Relaxed surfaces of GeCd5Mg12Zn12Se30 (Cm)

Miller indices refer to the conventional cell with roughly a = 21.4 Å, b = 12.3 Å, c = 11.7 Å, beta = 105.9°. A slab's termination, or an adsorbate's site, needn't be the most stable one. Unless it was free, the lattice is the bulk crystal's, which may come from another functional.

A (100) slab (5 Cd, 1 Ge, 12 Mg, 30 Se and 12 Zn atoms), relaxed in r2SCAN with the first 12 atoms held:
60
Lattice="11.8526 0 0 0 12.3898 0 0 0 22.7139" pbc="T T F"
Se 1.441 0 11.244
Se 7.375 0 11.273
Mg 8.885 2.069 11.347
Se 1.463 4.115 11.295
Se 7.371 4.136 11.271
Se 1.463 8.275 11.295
Se 7.371 8.254 11.271
Mg 8.885 10.321 11.347
Mg 2.971 2.052 11.361
Mg 2.956 6.195 11.361
Mg 8.895 6.195 11.396
Mg 2.971 10.338 11.361
Ge 9.085 6.195 7.036
Se 1.223 0 7.051
Se 7.162 0 7.062
Se 1.165 4.121 7.077
Se 1.165 8.269 7.077
Se 7.353 4.357 7.194
Se 7.353 8.033 7.194
Cd 2.578 2.075 7.723
Cd 8.518 2.102 7.675
Cd 2.535 6.195 7.686
Cd 2.578 10.315 7.723
Cd 8.518 10.288 7.675
Zn 0.031 0 9.163
Zn 5.97 0 9.19
Zn 0.014 4.164 9.22
Zn 6.004 4.203 9.212
Zn 0.014 8.225 9.22
Zn 6.004 8.187 9.212
Se 4.615 2.098 9.329
Se 10.508 2.066 9.35
Se 4.543 6.195 9.33
Se 10.402 6.195 9.323
Se 4.615 10.292 9.329
Se 10.508 10.324 9.35
Mg 0.043 0 13.465
Mg 5.978 0 13.488
Se 4.45 2.061 13.462
Se 10.372 2.067 13.451
Mg 0.054 4.124 13.502
Mg 5.973 4.129 13.481
Se 4.449 6.195 13.458
Se 10.391 6.195 13.481
Mg 0.054 8.266 13.502
Mg 5.973 8.261 13.481
Se 4.45 10.329 13.462
Se 10.372 10.323 13.451
Zn 2.594 2.064 14.99
Zn 8.523 2.064 14.986
Zn 2.6 6.195 14.994
Zn 8.521 6.195 14.995
Zn 2.594 10.326 14.99
Zn 8.523 10.325 14.986
Se 1.517 0 15.566
Se 7.457 0 15.582
Se 1.535 4.129 15.595
Se 7.453 4.128 15.578
Se 1.535 8.26 15.595
Se 7.453 8.261 15.578

A (111) slab (10 Cd, 2 Ge, 24 Mg, 60 Se and 24 Zn atoms), relaxed in r2SCAN with the first 48 atoms held:
120
Lattice="12.434 0 0 -3.3456 16.8166 0 0 0 28.7942" pbc="T T F"
Zn 7.71 14.623 11.548
Se 2.844 14.217 11.719
Mg 0.779 12.69 11.813
Se 8.461 12.292 11.906
Se 1.515 10.253 12.071
Cd 6.303 10.761 12.054
Se 6.932 8.2 12.267
Mg -0.613 8.814 12.279
Zn 4.897 6.853 12.529
Se 0 6.353 12.6
Zn 10.429 4.932 12.776
Se 5.552 4.495 12.942
Mg 3.488 2.96 13.019
Se 11.262 2.631 13.094
Se 4.208 0.509 13.257
Ge 9.015 1.054 13.288
Se 6.28 15.277 13.447
Mg -1.267 15.889 13.498
Zn 4.238 13.929 13.745
Se -0.659 13.421 13.825
Zn 9.762 12.007 13.998
Mg 2.842 10.049 14.245
Se 4.908 11.581 14.152
Se -1.922 9.667 14.325
Se 3.57 7.603 14.469
Cd 8.366 8.12 14.487
Se 8.999 5.56 14.682
Mg 1.447 6.161 14.704
Se 2.072 3.701 15.044
Zn 6.944 4.234 14.979
Zn 0.057 2.293 15.208
Se 7.528 1.879 15.445
Mg 5.502 0.315 15.465
Se -2.566 16.76 15.541
Se 2.921 14.692 15.685
Cd 7.708 15.233 15.688
Se 8.369 12.677 15.906
Mg 0.794 13.25 15.929
Zn 6.336 11.326 16.163
Se 1.4 10.781 16.253
Zn -0.609 9.357 16.401
Se 6.957 8.959 16.568
Se 0.14 7.022 16.747
Mg 4.888 7.43 16.658
Se 5.623 4.996 16.915
Cd 10.419 5.488 16.909
Se 11.054 2.931 17.105
Mg 3.515 3.531 17.148
Se -2.095 15.553 7.115
Se 2.578 13.494 7.173
Cd 0.428 14.876 7.285
Se 8.422 11.571 7.649
Mg 8.403 14.059 7.821
Se 1.608 9.616 7.973
Se 7.191 7.865 8.152
Zn 1.156 11.892 8.246
Se 0.165 5.754 8.285
Se 5.624 3.786 8.43
Zn 6.675 10.175 8.497
Mg -0.329 8.16 8.614
Se 11.108 1.88 8.798
Cd 5.26 6.311 8.869
Mg 10.702 4.343 9.044
Se 4.242 0.045 9.258
Zn 3.924 2.441 9.351
Cd 4.072 13.574 9.433
Se 6.463 14.906 9.359
Mg -1.318 15.586 9.547
Zn 9.422 0.472 9.615
Se -0.563 12.947 9.651
Se 4.834 10.991 9.807
Mg 9.75 11.441 9.821
Zn 2.841 9.522 10.091
Se 10.344 8.989 10.205
Zn 8.302 7.57 10.31
Mg 1.397 5.621 10.517
Se 3.469 7.166 10.535
Se 9.047 5.229 10.714
Se 2.175 3.175 10.807
Cd 6.885 3.681 10.776
Se 7.568 1.095 10.986
Mg 0.007 1.775 10.983
Zn 2.173 16.53 11.333
Se -2.807 16.13 11.473
Zn 8.938 1.651 17.365
Se 4.089 1.059 17.502
Se 6.22 16.032 17.705
Zn -1.381 16.645 17.746
Se -0.603 14.228 17.902
Mg 4.13 14.55 17.995
Se 4.907 12.08 18.067
Cd 9.792 12.572 18.208
Se -1.941 10.01 18.339
Mg 2.761 10.643 18.437
Se 3.551 8.234 18.679
Zn 8.416 8.69 18.671
Zn 1.489 6.893 18.852
Se 2.296 4.59 19.111
Mg 7.164 4.642 19.135
Se 9.159 6.316 19.05
Zn 7.939 15.423 19.285
Se 7.946 2.199 19.505
Se 0.401 0.402 19.58
Mg 10.801 2.217 19.576
Zn 1.048 13.662 19.588
Mg 5.465 0.855 19.743
Mg 6.666 11.672 19.818
Se 2.793 15.188 20.049
Mg 5.418 7.789 20.335
Se 8.419 13.382 20.312
Se 1.281 11.402 20.37
Zn 11.139 5.865 20.468
Zn 4.15 4.193 20.663
Se 7.269 9.424 20.678
Ge -0.828 9.977 20.679
Cd 1.419 2.658 20.845
Se 0.246 7.669 20.788
Se 5.96 5.541 21.209
Se 3.883 1.996 21.508
Se 11.492 3.723 21.466
